Relaxed structures from a DFT study of an adlayer of NH2 on Sc/Si-terminated ScSi(010) (axes c < a < b)

They can include metastable forms and reference structures, such as a clean host or a free molecule. Learned potentials proposed many of the starting structures, and made any amorphous part.

A slab (H2NSc32Si32), relaxed in rev-vdW-DF2 with the first 32 atoms held:
67
Lattice="10.8048 0 0 -0.896 10.7675 0 0 0 25" pbc="T T F"
Sc 0.619 0.673 6
Sc 6.022 0.673 6
Sc 3.096 3.365 6
Sc 8.499 3.365 6
Sc 0.171 6.057 6
Sc 5.574 6.057 6
Sc 2.648 8.749 6
Sc 8.051 8.749 6
Si 3.321 0.673 6.562
Si 8.723 0.673 6.562
Si 0.395 3.365 6.562
Si 5.798 3.365 6.562
Si 2.873 6.057 6.562
Si 8.275 6.057 6.562
Si -0.053 8.749 6.562
Si 5.35 8.749 6.562
Si 4.559 2.019 8.182
Si 9.961 2.019 8.182
Si 1.634 4.711 8.182
Si 7.036 4.711 8.182
Si 4.111 7.403 8.182
Si 9.514 7.403 8.182
Si 1.186 10.095 8.182
Si 6.588 10.095 8.182
Sc 1.858 2.019 8.744
Sc 7.26 2.019 8.744
Sc 4.335 4.711 8.744
Sc 9.738 4.711 8.744
Sc 1.41 7.403 8.744
Sc 6.812 7.403 8.744
Sc 3.887 10.095 8.744
Sc 9.289 10.095 8.744
Sc 4.559 2.019 10.938
Sc 9.961 2.019 10.937
Sc 7.055 4.693 10.924
Sc 4.111 7.403 10.948
Sc 9.514 7.403 10.938
Sc 1.167 10.112 10.924
Sc 1.649 4.727 10.957
Sc 6.574 10.078 10.957
Si 1.858 2.041 11.504
Si 7.26 1.997 11.504
Si 4.34 4.702 11.491
Si 9.759 4.713 11.504
Si 1.401 7.407 11.491
Si 6.821 7.398 11.491
Si 3.882 10.103 11.491
Si 9.268 10.093 11.504
Si 5.646 5.99 13.052
Si 2.577 8.815 13.052
Si 6.012 0.629 13.18
Si 0.603 0.688 13.16
Si 8.516 3.349 13.16
Si 3.107 3.409 13.18
Si 0.215 6.07 13.18
Si 8.008 8.735 13.18
Sc 3.301 0.7 13.57
Sc 8.71 0.659 13.593
Sc 5.817 3.338 13.57
Sc 0.408 3.379 13.593
Sc 8.303 6.04 13.57
Sc -0.081 8.766 13.57
Sc 3.013 6.209 13.747
Sc 5.21 8.596 13.747
N 4.111 7.403 15.323
H 4.719 6.843 15.934
H 3.503 7.963 15.933

A slab (H2NSc32Si32), relaxed in rev-vdW-DF2 with the first 32 atoms held:
67
Lattice="10.8048 0 0 -0.896 10.7675 0 0 0 25" pbc="T T F"
Sc 0.619 0.673 6
Sc 6.022 0.673 6
Sc 3.096 3.365 6
Sc 8.499 3.365 6
Sc 0.171 6.057 6
Sc 5.574 6.057 6
Sc 2.648 8.749 6
Sc 8.051 8.749 6
Si 3.321 0.673 6.562
Si 8.723 0.673 6.562
Si 0.395 3.365 6.562
Si 5.798 3.365 6.562
Si 2.873 6.057 6.562
Si 8.275 6.057 6.562
Si -0.053 8.749 6.562
Si 5.35 8.749 6.562
Si 4.559 2.019 8.182
Si 9.961 2.019 8.182
Si 1.634 4.711 8.182
Si 7.036 4.711 8.182
Si 4.111 7.403 8.182
Si 9.514 7.403 8.182
Si 1.186 10.095 8.182
Si 6.588 10.095 8.182
Sc 1.858 2.019 8.744
Sc 7.26 2.019 8.744
Sc 4.335 4.711 8.744
Sc 9.738 4.711 8.744
Sc 1.41 7.403 8.744
Sc 6.812 7.403 8.744
Sc 3.887 10.095 8.744
Sc 9.289 10.095 8.744
Sc 4.54 2.005 10.928
Sc 9.912 2.021 10.944
Sc 1.621 4.691 10.929
Sc 7.049 4.731 10.929
Sc 4.13 7.417 10.929
Sc 9.562 7.401 10.944
Sc 1.192 10.045 10.944
Sc 6.582 10.144 10.944
Si 1.821 1.979 11.438
Si 6.849 7.443 11.439
Si 7.217 2.059 11.543
Si 4.335 4.711 11.515
Si 9.738 4.711 11.519
Si 1.454 7.363 11.543
Si 3.887 10.095 11.52
Si 9.289 10.094 11.491
Si 3.01 3.272 13.035
Si 5.66 6.15 13.037
Si 0.608 0.66 13.145
Si 8.063 8.762 13.145
Si 5.994 0.731 13.203
Si 8.44 3.387 13.203
Si 0.231 6.034 13.204
Si 2.676 8.691 13.202
Sc 3.296 0.641 13.566
Sc 8.716 0.679 13.58
Sc 0.365 3.339 13.566
Sc 8.305 6.084 13.567
Sc -0.046 8.743 13.58
Sc 5.374 8.78 13.567
Sc 5.632 3.517 13.76
Sc 3.038 5.904 13.76
N 4.335 4.71 15.269
H 3.775 4.102 15.882
H 4.894 5.317 15.882

A slab (H8N4Sc32Si32), relaxed in rev-vdW-DF2 with the first 32 atoms held:
76
Lattice="10.8048 0 0 -0.896 10.7675 0 0 0 25" pbc="T T F"
Sc 0.619 0.673 6
Sc 6.022 0.673 6
Sc 3.096 3.365 6
Sc 8.499 3.365 6
Sc 0.171 6.057 6
Sc 5.574 6.057 6
Sc 2.648 8.749 6
Sc 8.051 8.749 6
Si 3.321 0.673 6.562
Si 8.723 0.673 6.562
Si 0.395 3.365 6.562
Si 5.798 3.365 6.562
Si 2.873 6.057 6.562
Si 8.275 6.057 6.562
Si -0.053 8.749 6.562
Si 5.35 8.749 6.562
Si 4.559 2.019 8.182
Si 9.961 2.019 8.182
Si 1.634 4.711 8.182
Si 7.036 4.711 8.182
Si 4.111 7.403 8.182
Si 9.514 7.403 8.182
Si 1.186 10.095 8.182
Si 6.588 10.095 8.182
Sc 1.858 2.019 8.744
Sc 7.26 2.019 8.744
Sc 4.335 4.711 8.744
Sc 9.738 4.711 8.744
Sc 1.41 7.403 8.744
Sc 6.812 7.403 8.744
Sc 3.887 10.095 8.744
Sc 9.289 10.095 8.744
Sc 9.961 2.02 10.924
Sc 7.036 4.712 10.924
Sc 4.111 7.404 10.924
Sc 1.185 10.095 10.924
Sc 4.559 2.02 10.976
Sc 1.633 4.712 10.976
Sc 9.513 7.404 10.976
Sc 6.588 10.096 10.976
Si 7.231 1.988 11.497
Si 1.887 2.052 11.497
Si 4.306 4.68 11.497
Si 9.766 4.744 11.497
Si 1.38 7.372 11.497
Si 6.841 7.435 11.497
Si 3.916 10.127 11.497
Si 9.26 10.064 11.497
Si 0.619 0.674 12.942
Si 8.498 3.366 12.942
Si 5.573 6.058 12.942
Si 2.648 8.75 12.942
Si 6.021 0.674 13.234
Si 3.096 3.366 13.234
Si 0.171 6.058 13.234
Si 8.05 8.75 13.234
Sc 3.194 0.537 13.768
Sc 8.849 0.812 13.768
Sc 0.269 3.229 13.768
Sc 5.923 3.502 13.768
Sc 8.149 5.921 13.768
Sc 2.998 6.195 13.768
Sc 5.223 8.613 13.768
Sc 0.073 8.887 13.768
N 9.96 2.02 15.331
N 7.035 4.712 15.332
N 4.11 7.404 15.331
N 1.185 10.095 15.331
H 10.564 1.464 15.949
H 9.356 2.577 15.948
H 6.429 5.269 15.947
H 4.715 6.847 15.949
H 3.506 7.96 15.949
H 1.79 9.539 15.948
H 0.581 10.651 15.948
H 7.638 4.157 15.951

A slab (H8N4Sc32Si32), relaxed in rev-vdW-DF2 with the first 32 atoms held:
76
Lattice="10.8048 0 0 -0.896 10.7675 0 0 0 25" pbc="T T F"
Sc 0.619 0.673 6
Sc 6.022 0.673 6
Sc 3.096 3.365 6
Sc 8.499 3.365 6
Sc 0.171 6.057 6
Sc 5.574 6.057 6
Sc 2.648 8.749 6
Sc 8.051 8.749 6
Si 3.321 0.673 6.562
Si 8.723 0.673 6.562
Si 0.395 3.365 6.562
Si 5.798 3.365 6.562
Si 2.873 6.057 6.562
Si 8.275 6.057 6.562
Si -0.053 8.749 6.562
Si 5.35 8.749 6.562
Si 4.559 2.019 8.182
Si 9.961 2.019 8.182
Si 1.634 4.711 8.182
Si 7.036 4.711 8.182
Si 4.111 7.403 8.182
Si 9.514 7.403 8.182
Si 1.186 10.095 8.182
Si 6.588 10.095 8.182
Sc 1.858 2.019 8.744
Sc 7.26 2.019 8.744
Sc 4.335 4.711 8.744
Sc 9.738 4.711 8.744
Sc 1.41 7.403 8.744
Sc 6.812 7.403 8.744
Sc 3.887 10.095 8.744
Sc 9.289 10.095 8.744
Sc 4.559 2.019 10.944
Sc 9.961 2.019 10.944
Sc 1.633 4.711 10.934
Sc 7.036 4.711 10.935
Sc 4.111 7.403 10.944
Sc 9.513 7.403 10.944
Sc 1.186 10.095 10.935
Sc 6.588 10.095 10.934
Si 1.858 2.019 11.501
Si 7.26 2.019 11.501
Si 4.335 4.711 11.501
Si 9.737 4.711 11.501
Si 1.41 7.403 11.501
Si 6.812 7.403 11.501
Si 3.887 10.095 11.501
Si 9.289 10.095 11.501
Si 0.711 0.589 13.085
Si 6.113 0.588 13.085
Si 3.004 3.45 13.085
Si 8.406 3.45 13.085
Si 0.263 5.972 13.085
Si 5.665 5.972 13.085
Si 2.556 8.834 13.085
Si 7.958 8.833 13.085
Sc 3.463 0.828 13.765
Sc 8.865 0.828 13.765
Sc 0.252 3.21 13.765
Sc 5.654 3.21 13.765
Sc 3.014 6.212 13.765
Sc 8.416 6.212 13.764
Sc -0.196 8.593 13.765
Sc 5.207 8.594 13.765
N 4.558 2.018 15.347
N 9.961 2.018 15.347
N 4.109 7.402 15.346
N 9.513 7.404 15.346
H 5.167 1.458 15.956
H 10.569 1.457 15.956
H 3.949 2.579 15.956
H 9.352 2.578 15.956
H 4.718 6.842 15.957
H 10.122 6.844 15.956
H 3.5 7.963 15.955
H 8.904 7.965 15.956

A slab (H8N4Sc32Si32), relaxed in rev-vdW-DF2 with the first 32 atoms held:
76
Lattice="10.8048 0 0 -0.896 10.7675 0 0 0 25" pbc="T T F"
Sc 0.619 0.673 6
Sc 6.022 0.673 6
Sc 3.096 3.365 6
Sc 8.499 3.365 6
Sc 0.171 6.057 6
Sc 5.574 6.057 6
Sc 2.648 8.749 6
Sc 8.051 8.749 6
Si 3.321 0.673 6.562
Si 8.723 0.673 6.562
Si 0.395 3.365 6.562
Si 5.798 3.365 6.562
Si 2.873 6.057 6.562
Si 8.275 6.057 6.562
Si -0.053 8.749 6.562
Si 5.35 8.749 6.562
Si 4.559 2.019 8.182
Si 9.961 2.019 8.182
Si 1.634 4.711 8.182
Si 7.036 4.711 8.182
Si 4.111 7.403 8.182
Si 9.514 7.403 8.182
Si 1.186 10.095 8.182
Si 6.588 10.095 8.182
Sc 1.858 2.019 8.744
Sc 7.26 2.019 8.744
Sc 4.335 4.711 8.744
Sc 9.738 4.711 8.744
Sc 1.41 7.403 8.744
Sc 6.812 7.403 8.744
Sc 3.887 10.095 8.744
Sc 9.289 10.095 8.744
Sc 4.542 2 10.941
Sc 1.616 4.73 10.939
Sc 9.531 7.421 10.925
Sc 6.609 10.078 10.939
Sc 9.941 2.034 10.959
Sc 7.014 4.687 10.961
Sc 4.128 7.384 10.959
Sc 1.207 10.117 10.963
Si 1.816 2.023 11.446
Si 3.895 10.054 11.446
Si 7.266 2.024 11.504
Si 4.34 4.717 11.504
Si 9.709 4.714 11.526
Si 1.431 7.431 11.505
Si 6.817 7.375 11.526
Si 9.316 10.118 11.505
Si 5.985 0.641 12.963
Si 3.068 3.326 12.963
Si 0.565 0.79 13.106
Si 0.106 6.176 13.075
Si 2.769 8.704 13.106
Si 8.175 8.694 13.075
Si 8.467 3.332 13.224
Si 5.544 6.022 13.224
Sc 8.261 6.042 13.606
Sc 8.584 0.529 13.767
Sc 5.637 3.19 13.786
Sc 0.482 3.557 13.77
Sc 2.74 5.906 13.767
Sc 0.129 8.946 13.791
Sc 5.534 8.851 13.77
Sc 3.318 0.67 13.937
N 1.616 4.729 15.34
N 6.608 10.078 15.34
N 4.555 2.015 15.364
N 1.19 10.1 15.381
H 1.016 5.306 15.943
H 7.233 9.529 15.943
H 5.151 1.453 15.986
H 3.946 2.562 15.986
H 2.207 4.166 15.964
H 1.808 9.552 15.994
H 5.999 10.621 15.965
H 0.595 10.67 15.996

A slab (H8N4Sc32Si32), relaxed in rev-vdW-DF2 with the first 32 atoms held:
76
Lattice="10.8048 0 0 -0.896 10.7675 0 0 0 25" pbc="T T F"
Sc 0.619 0.673 6
Sc 6.022 0.673 6
Sc 3.096 3.365 6
Sc 8.499 3.365 6
Sc 0.171 6.057 6
Sc 5.574 6.057 6
Sc 2.648 8.749 6
Sc 8.051 8.749 6
Si 3.321 0.673 6.562
Si 8.723 0.673 6.562
Si 0.395 3.365 6.562
Si 5.798 3.365 6.562
Si 2.873 6.057 6.562
Si 8.275 6.057 6.562
Si -0.053 8.749 6.562
Si 5.35 8.749 6.562
Si 4.559 2.019 8.182
Si 9.961 2.019 8.182
Si 1.634 4.711 8.182
Si 7.036 4.711 8.182
Si 4.111 7.403 8.182
Si 9.514 7.403 8.182
Si 1.186 10.095 8.182
Si 6.588 10.095 8.182
Sc 1.858 2.019 8.744
Sc 7.26 2.019 8.744
Sc 4.335 4.711 8.744
Sc 9.738 4.711 8.744
Sc 1.41 7.403 8.744
Sc 6.812 7.403 8.744
Sc 3.887 10.095 8.744
Sc 9.289 10.095 8.744
Sc 4.52 2.028 10.918
Sc 1.625 4.656 10.929
Sc 7.044 4.766 10.937
Sc 9.572 7.386 10.945
Sc 1.194 10.015 10.949
Sc 9.897 2 10.969
Sc 4.148 7.436 10.951
Sc 6.586 10.172 10.959
Si 6.843 7.454 11.427
Si 9.311 10.086 11.417
Si 1.807 1.953 11.456
Si 7.204 2.093 11.501
Si 4.334 4.733 11.542
Si 9.736 4.69 11.525
Si 3.885 10.102 11.541
Si 1.477 7.342 11.56
Si 8.069 8.814 12.955
Si 0.615 0.535 13.075
Si 5.95 0.828 13.109
Si 2.964 3.27 13.065
Si 8.368 3.451 13.126
Si 0.3 5.906 13.116
Si 5.694 6.229 13.09
Si 2.689 8.691 13.246
Sc 3.281 0.639 13.577
Sc 0.225 3.139 13.782
Sc 5.595 3.573 13.791
Sc 3.054 5.907 13.794
Sc 8.434 6.233 13.751
Sc -0.14 8.552 13.758
Sc 5.503 8.975 13.786
Sc 8.691 0.704 13.937
N 4.33 4.733 15.313
N 9.533 7.401 15.337
N 9.958 2.005 15.376
N 6.576 10.128 15.371
H 3.766 4.121 15.918
H 4.881 5.344 15.931
H 10.133 6.831 15.946
H 10.546 1.419 15.982
H 9.354 2.561 15.995
H 8.94 7.972 15.952
H 7.185 9.588 15.999
H 5.975 10.701 15.976

A slab (H12N6Sc32Si32), relaxed in rev-vdW-DF2 with the first 32 atoms held:
82
Lattice="10.8048 0 0 -0.896 10.7675 0 0 0 25" pbc="T T F"
Sc 0.619 0.673 6
Sc 6.022 0.673 6
Sc 3.096 3.365 6
Sc 8.499 3.365 6
Sc 0.171 6.057 6
Sc 5.574 6.057 6
Sc 2.648 8.749 6
Sc 8.051 8.749 6
Si 3.321 0.673 6.562
Si 8.723 0.673 6.562
Si 0.395 3.365 6.562
Si 5.798 3.365 6.562
Si 2.873 6.057 6.562
Si 8.275 6.057 6.562
Si -0.053 8.749 6.562
Si 5.35 8.749 6.562
Si 4.559 2.019 8.182
Si 9.961 2.019 8.182
Si 1.634 4.711 8.182
Si 7.036 4.711 8.182
Si 4.111 7.403 8.182
Si 9.514 7.403 8.182
Si 1.186 10.095 8.182
Si 6.588 10.095 8.182
Sc 1.858 2.019 8.744
Sc 7.26 2.019 8.744
Sc 4.335 4.711 8.744
Sc 9.738 4.711 8.744
Sc 1.41 7.403 8.744
Sc 6.812 7.403 8.744
Sc 3.887 10.095 8.744
Sc 9.289 10.095 8.744
Sc 4.559 2.019 10.963
Sc 9.961 2.019 10.951
Sc 7.034 4.665 10.962
Sc 1.636 4.757 10.962
Sc 4.111 7.403 10.962
Sc 9.513 7.403 10.951
Sc 6.586 10.048 10.962
Sc 1.188 10.141 10.962
Si 4.335 4.711 11.419
Si 3.887 10.094 11.419
Si 7.276 1.982 11.492
Si 1.842 2.055 11.492
Si 9.737 4.711 11.545
Si 1.394 7.439 11.492
Si 6.827 7.366 11.492
Si 9.289 10.095 11.545
Si 5.982 0.629 13.005
Si 3.137 3.408 13.005
Si 5.533 6.013 13.005
Si 2.689 8.791 13.005
Si 0.559 0.797 13.12
Si 8.559 3.241 13.119
Si 0.11 6.181 13.12
Si 8.111 8.625 13.119
Sc 8.565 0.458 13.815
Sc 0.553 3.58 13.815
Sc 8.117 5.841 13.815
Sc 0.105 8.964 13.815
Sc 3.316 0.721 13.971
Sc 5.801 3.316 13.971
Sc 2.868 6.105 13.971
Sc 5.353 8.699 13.971
N 4.559 2.016 15.404
N 1.635 4.73 15.393
N 7.037 4.69 15.393
N 4.111 7.4 15.404
N 1.186 10.114 15.393
N 6.588 10.073 15.393
H 5.151 1.449 16.026
H 3.97 2.58 16.032
H 7.633 4.118 16.005
H 2.253 4.191 16.013
H 6.42 5.229 16.015
H 1.039 5.299 16.008
H 4.704 6.833 16.026
H 3.522 7.963 16.033
H 7.185 9.502 16.005
H 1.803 9.573 16.012
H 5.972 10.613 16.015
H 0.59 10.684 16.008

A slab (H12N6Sc32Si32), relaxed in rev-vdW-DF2 with the first 32 atoms held:
82
Lattice="10.8048 0 0 -0.896 10.7675 0 0 0 25" pbc="T T F"
Sc 0.619 0.673 6
Sc 6.022 0.673 6
Sc 3.096 3.365 6
Sc 8.499 3.365 6
Sc 0.171 6.057 6
Sc 5.574 6.057 6
Sc 2.648 8.749 6
Sc 8.051 8.749 6
Si 3.321 0.673 6.562
Si 8.723 0.673 6.562
Si 0.395 3.365 6.562
Si 5.798 3.365 6.562
Si 2.873 6.057 6.562
Si 8.275 6.057 6.562
Si -0.053 8.749 6.562
Si 5.35 8.749 6.562
Si 4.559 2.019 8.182
Si 9.961 2.019 8.182
Si 1.634 4.711 8.182
Si 7.036 4.711 8.182
Si 4.111 7.403 8.182
Si 9.514 7.403 8.182
Si 1.186 10.095 8.182
Si 6.588 10.095 8.182
Sc 1.858 2.019 8.744
Sc 7.26 2.019 8.744
Sc 4.335 4.711 8.744
Sc 9.738 4.711 8.744
Sc 1.41 7.403 8.744
Sc 6.812 7.403 8.744
Sc 3.887 10.095 8.744
Sc 9.289 10.095 8.744
Sc 9.94 1.994 10.947
Sc 7.013 4.687 10.947
Sc 4.135 7.426 10.947
Sc 1.208 10.12 10.947
Sc 4.541 2.036 10.977
Sc 1.61 4.733 10.974
Sc 9.537 7.381 10.974
Sc 6.607 10.078 10.977
Si 7.233 1.989 11.421
Si 3.915 10.124 11.421
Si 1.852 2.061 11.491
Si 4.293 4.714 11.491
Si 9.739 4.712 11.545
Si 1.409 7.401 11.545
Si 6.855 7.4 11.491
Si 9.296 10.052 11.491
Si 0.619 0.673 12.988
Si 6.022 0.673 13.017
Si 8.427 3.287 12.988
Si 5.574 6.057 12.988
Si 2.721 8.827 12.988
Si 3.002 3.452 13.135
Si 8.145 8.662 13.135
Si 0.171 6.057 13.255
Sc 0.203 3.211 13.811
Sc 8.138 5.852 13.811
Sc 3.01 6.262 13.811
Sc 0.14 8.902 13.811
Sc 8.716 0.615 13.97
Sc 3.328 0.731 13.97
Sc 5.741 3.353 13.97
Sc 5.407 8.761 13.97
N 4.55 2.027 15.411
N 9.949 2.007 15.378
N 7.026 4.697 15.378
N 4.122 7.417 15.378
N 1.199 10.106 15.378
N 6.598 10.086 15.411
H 5.152 1.473 16.036
H 10.552 1.452 15.999
H 9.324 2.536 16.001
H 3.945 2.585 16.029
H 7.604 4.119 16.002
H 6.423 5.253 15.998
H 4.724 6.862 15.999
H 3.542 7.996 16
H 7.204 9.528 16.028
H 1.823 9.578 16.002
H 5.997 10.639 16.037
H 0.594 10.661 15.998

A slab (H12N6Sc32Si32), relaxed in rev-vdW-DF2 with the first 32 atoms held:
82
Lattice="10.8048 0 0 -0.896 10.7675 0 0 0 25" pbc="T T F"
Sc 0.619 0.673 6
Sc 6.022 0.673 6
Sc 3.096 3.365 6
Sc 8.499 3.365 6
Sc 0.171 6.057 6
Sc 5.574 6.057 6
Sc 2.648 8.749 6
Sc 8.051 8.749 6
Si 3.321 0.673 6.562
Si 8.723 0.673 6.562
Si 0.395 3.365 6.562
Si 5.798 3.365 6.562
Si 2.873 6.057 6.562
Si 8.275 6.057 6.562
Si -0.053 8.749 6.562
Si 5.35 8.749 6.562
Si 4.559 2.019 8.182
Si 9.961 2.019 8.182
Si 1.634 4.711 8.182
Si 7.036 4.711 8.182
Si 4.111 7.403 8.182
Si 9.514 7.403 8.182
Si 1.186 10.095 8.182
Si 6.588 10.095 8.182
Sc 1.858 2.019 8.744
Sc 7.26 2.019 8.744
Sc 4.335 4.711 8.744
Sc 9.738 4.711 8.744
Sc 1.41 7.403 8.744
Sc 6.812 7.403 8.744
Sc 3.887 10.095 8.744
Sc 9.289 10.095 8.744
Sc 4.498 2.002 10.949
Sc 7.033 4.658 10.947
Sc 9.55 7.432 10.931
Sc 9.921 2.028 10.958
Sc 1.643 4.769 10.962
Sc 4.163 7.391 10.979
Sc 6.592 10.023 10.962
Sc 1.186 10.167 10.96
Si 1.45 7.475 11.416
Si 3.885 10.077 11.388
Si 7.228 1.974 11.463
Si 1.789 2.07 11.479
Si 4.353 4.705 11.507
Si 6.862 7.338 11.533
Si 9.294 10.118 11.55
Si 9.739 4.712 11.583
Si 5.963 0.583 12.972
Si 3.018 3.403 13.018
Si 0.239 6.262 13.023
Si 2.707 8.79 12.993
Si 0.521 0.861 13.141
Si 8.404 3.227 13.116
Si 5.661 5.947 13.139
Si 8.146 8.646 13.125
Sc 8.545 0.489 13.801
Sc 5.634 3.155 13.776
Sc 8.419 5.916 13.791
Sc 0.113 8.997 13.792
Sc 3.292 0.706 13.946
Sc 2.944 6.131 13.97
Sc 5.386 8.691 13.971
Sc 0.372 3.805 14.07
N 4.567 2.004 15.374
N 9.53 4.856 15.382
N 4.157 7.442 15.411
N 1.183 10.125 15.387
N 6.599 10.089 15.385
N 1.818 4.842 15.46
H 2.485 4.224 15.936
H 8.972 4.17 15.906
H 5.164 1.421 15.975
H 3.972 2.544 16.015
H 4.743 6.866 16.03
H 3.561 8.002 16.035
H 7.205 9.521 15.992
H 1.798 9.582 16.007
H 5.974 10.61 16.013
H 0.588 10.698 16
H 10 5.446 16.082
H 1.375 5.396 16.206

A slab (H12N6Sc32Si32), relaxed in rev-vdW-DF2 with the first 32 atoms held:
82
Lattice="10.8048 0 0 -0.896 10.7675 0 0 0 25" pbc="T T F"
Sc 0.619 0.673 6
Sc 6.022 0.673 6
Sc 3.096 3.365 6
Sc 8.499 3.365 6
Sc 0.171 6.057 6
Sc 5.574 6.057 6
Sc 2.648 8.749 6
Sc 8.051 8.749 6
Si 3.321 0.673 6.562
Si 8.723 0.673 6.562
Si 0.395 3.365 6.562
Si 5.798 3.365 6.562
Si 2.873 6.057 6.562
Si 8.275 6.057 6.562
Si -0.053 8.749 6.562
Si 5.35 8.749 6.562
Si 4.559 2.019 8.182
Si 9.961 2.019 8.182
Si 1.634 4.711 8.182
Si 7.036 4.711 8.182
Si 4.111 7.403 8.182
Si 9.514 7.403 8.182
Si 1.186 10.095 8.182
Si 6.588 10.095 8.182
Sc 1.858 2.019 8.744
Sc 7.26 2.019 8.744
Sc 4.335 4.711 8.744
Sc 9.738 4.711 8.744
Sc 1.41 7.403 8.744
Sc 6.812 7.403 8.744
Sc 3.887 10.095 8.744
Sc 9.289 10.095 8.744
Sc 9.915 1.998 10.948
Sc 4.138 7.436 10.929
Sc 4.53 2.035 10.976
Sc 1.581 4.701 10.95
Sc 6.993 4.719 10.959
Sc 9.561 7.383 10.97
Sc 1.231 10.077 10.964
Sc 6.625 10.131 10.955
Si 1.824 2.015 11.418
Si 7.224 2.029 11.384
Si 4.286 4.728 11.547
Si 6.857 7.438 11.475
Si 3.928 10.113 11.505
Si 9.32 10.059 11.465
Si 9.71 4.707 11.558
Si 1.439 7.378 11.577
Si 0.634 0.664 12.977
Si 6.027 0.802 13.029
Si 2.925 3.326 13.042
Si 8.339 3.318 13.014
Si 5.557 6.194 13.02
Si 2.793 8.724 13.121
Si 8.187 8.693 13.104
Si 0.148 6.032 13.254
Sc 0.164 3.204 13.786
Sc 8.121 5.899 13.812
Sc 2.936 5.976 13.787
Sc 0.152 8.887 13.814
Sc 5.552 8.961 13.784
Sc 8.747 0.648 13.947
Sc 3.323 0.685 13.977
Sc 5.473 3.612 14.308
N 9.955 2.005 15.379
N 1.178 10.082 15.391
N 6.617 10.088 15.388
N 4.498 1.922 15.5
N 7.107 4.801 15.468
N 3.964 5.017 15.456
H 5.186 1.315 15.964
H 10.571 1.449 15.986
H 9.331 2.521 16.013
H 7.738 4.17 15.977
H 7.241 9.528 15.983
H 1.808 9.55 16.006
H 0.576 10.639 16.012
H 6.045 10.655 16.026
H 3.371 4.445 16.072
H 4.492 5.646 16.075
H 6.658 5.385 16.186
H 3.904 2.286 16.259

A slab (H16N8Sc32Si32), relaxed in rev-vdW-DF2 with the first 32 atoms held:
88
Lattice="10.8048 0 0 -0.896 10.7675 0 0 0 25" pbc="T T F"
Sc 0.619 0.673 6
Sc 6.022 0.673 6
Sc 3.096 3.365 6
Sc 8.499 3.365 6
Sc 0.171 6.057 6
Sc 5.574 6.057 6
Sc 2.648 8.749 6
Sc 8.051 8.749 6
Si 3.321 0.673 6.562
Si 8.723 0.673 6.562
Si 0.395 3.365 6.562
Si 5.798 3.365 6.562
Si 2.873 6.057 6.562
Si 8.275 6.057 6.562
Si -0.053 8.749 6.562
Si 5.35 8.749 6.562
Si 4.559 2.019 8.182
Si 9.961 2.019 8.182
Si 1.634 4.711 8.182
Si 7.036 4.711 8.182
Si 4.111 7.403 8.182
Si 9.514 7.403 8.182
Si 1.186 10.095 8.182
Si 6.588 10.095 8.182
Sc 1.858 2.019 8.744
Sc 7.26 2.019 8.744
Sc 4.335 4.711 8.744
Sc 9.738 4.711 8.744
Sc 1.41 7.403 8.744
Sc 6.812 7.403 8.744
Sc 3.887 10.095 8.744
Sc 9.289 10.095 8.744
Sc 4.558 2.018 10.972
Sc 9.96 2.018 10.972
Sc 1.632 4.71 10.972
Sc 7.035 4.71 10.972
Sc 4.109 7.402 10.972
Sc 9.512 7.401 10.972
Sc 1.184 10.093 10.972
Sc 6.587 10.093 10.972
Si 1.856 2.017 11.478
Si 7.258 2.018 11.478
Si 4.333 4.709 11.477
Si 9.736 4.709 11.477
Si 1.408 7.401 11.477
Si 6.811 7.401 11.477
Si 3.885 10.093 11.477
Si 9.288 10.093 11.477
Si 0.617 0.672 13.032
Si 6.019 0.672 13.031
Si 3.094 3.364 13.031
Si 8.497 3.364 13.031
Si 0.169 6.056 13.031
Si 5.572 6.056 13.031
Si 2.646 8.748 13.031
Si 8.049 8.747 13.031
Sc 3.319 0.672 14.003
Sc 8.721 0.672 14.004
Sc 0.394 3.364 14.004
Sc 5.796 3.364 14.003
Sc 2.871 6.056 14.004
Sc 8.273 6.056 14.004
Sc -0.055 8.748 14.003
Sc 5.347 8.748 14.004
N 4.556 2.02 15.41
N 9.961 2.018 15.41
N 1.631 4.712 15.41
N 7.035 4.709 15.41
N 4.11 7.402 15.41
N 9.511 7.404 15.41
N 1.185 10.093 15.41
N 6.586 10.094 15.41
H 5.155 1.468 16.04
H 10.562 1.465 16.038
H 3.953 2.574 16.035
H 9.36 2.571 16.037
H 2.232 4.16 16.039
H 7.637 4.156 16.037
H 1.029 5.264 16.036
H 6.434 5.261 16.038
H 4.712 6.849 16.037
H 10.11 6.851 16.039
H 3.51 7.956 16.037
H 8.909 7.958 16.035
H 1.786 9.539 16.037
H 7.186 9.541 16.038
H 0.585 10.645 16.038
H 5.985 10.648 16.037
